Crystal record: Ag2BiSbO2S2 (Imma)

This crystal was modelled from AgBiOS (P4/nmm; itself a constructed crystal) by replacing 50% of the Bi by Sb in an ordered pattern.

How was it computed?
HSE06+D3: hybrid DFT (VASP), gave the structure
r2SCAN+D3(BJ): meta-GGA DFT (VASP), relaxed for itself

Computing times, on virtual CPUs of a shared Intel Xeon server
Method | k-points | One run
HSE06+D3 (VASP) | 3×3×3 | 15 min on 16 CPUs
r2SCAN+D3(BJ) (VASP) | 5×5×5 | 3.5 min on 4 CPUs
r2SCAN+D4 (VASP) | 5×5×5 | 8.6 min on 2 CPUs
OFR2 (VASP) | 5×5×5 | 3.8 min on 2 CPUs
DD-r2SCANH (VASP) | 3×3×3 | 7 min on 16 CPUs
One run is the wall time to compute the 16-atom cell from scratch, at fixed geometry with those k-points, plus any analysis of its bands, orbitals and charges, which differs between methods. One run of DD-r2SCANH (VASP) leaves out the run for its permittivity. Semilocal runs correct the energies, forces and stresses of HSE06+D3 (VASP) for a coarse k-mesh, and a single run's time leaves them out.

A machine-learned potential finds that this structure, once disturbed, distorts and gains at least 10 meV per atom. Spin-orbit coupling is left out of the properties listed below, though the crystal holds Bi and Sb. The formation energy's elemental references include the S8 molecule. HSE06+D3 (VASP): In tests on layered crystals, this functional mostly had a layer's own lattice within 1%, but put the layers 2 to 3% too far apart. The HSE06+D3 k-mesh is coarse, which can put its gap about 0.05 eV off.

Where are the atoms?
The crystal is orthorhombic (Imma). Its primitive cell in POSCAR format:
Ag2BiSbO2S2
1.0
-3.8615 3.8615 0
-3.88 -3.88 0
3.8707 0.0092 9.0562
O S Ag Sb Bi
4 4 4 2 2
Direct
0.25 0.238 0.5
0.75 0.762 0.5
0.25 0.762 0.5
0.75 0.238 0.5
0.1511 0.1511 0.8023
0.6478 0.6478 0.7956
0.3489 0.8489 0.1977
0.8522 0.3522 0.2044
0.998 0 0
0.502 0.5 0
0.998 0.5 0
0.502 0 0
0.9395 0.9395 0.379
0.5605 0.0605 0.621
0.4258 0.4258 0.3516
0.0742 0.5742 0.6484

What does the calculation predict?
Method | Band gap (eV) | Formation energy (eV/atom) | Volume per atom (Å³) | Harmonic-mean electron mass (m_e)
HSE06+D3 | 1.17 | n/a | 16.96 | n/a
r2SCAN+D3(BJ) | 0.72 | −0.735 | 17.09 | 0.301

In HSE06+D3 the gap is indirect. Rev-vdW-DF2 in the program VASP disagrees on the band gap, giving 0.41 eV.

What is known of its stability?
At 0 K, the machine-learned potential SevenNet-l3i5+D3(BJ) finds a vibration that is very soft or unstable.